Relaxed crystal structures

Pd3S (Cmcm), relaxed in PBEsol:
{"group": "Cmcm", "cell": {"a": 7.326, "b": 5.34, "c": 6.198}, "sites": [["Pd", "4a", 0, 0, 0], ["Pd", "8g", 0.3048, 0.1558, 0.25], ["S", "4c", 0, 0.3137, 0.25]]}

Pd2S (P42/nnm), relaxed in r2SCAN:
{"group": "P4_2/nnm", "origin": 1, "cell": {"a": 3.865, "c": 7.307}, "sites": [["Pd", "4e", 0.25, 0.25, 0.25], ["S", "2a", 0, 0, 0]]}

Pd3S (R32), relaxed in r2SCAN:
{"group": "R32", "cell": {"a": 4.925, "c": 9.796}, "sites": [["Pd", "9e", 0.3352, 0, 0.5], ["S", "3a", 0, 0, 0]]}

Pd3S4 (Pm-3n), relaxed in r2SCAN:
{"group": "Pm-3n", "cell": {"a": 6.54}, "sites": [["Pd", "6c", 0.25, 0, 0.5], ["S", "8e", 0.25, 0.25, 0.25]]}
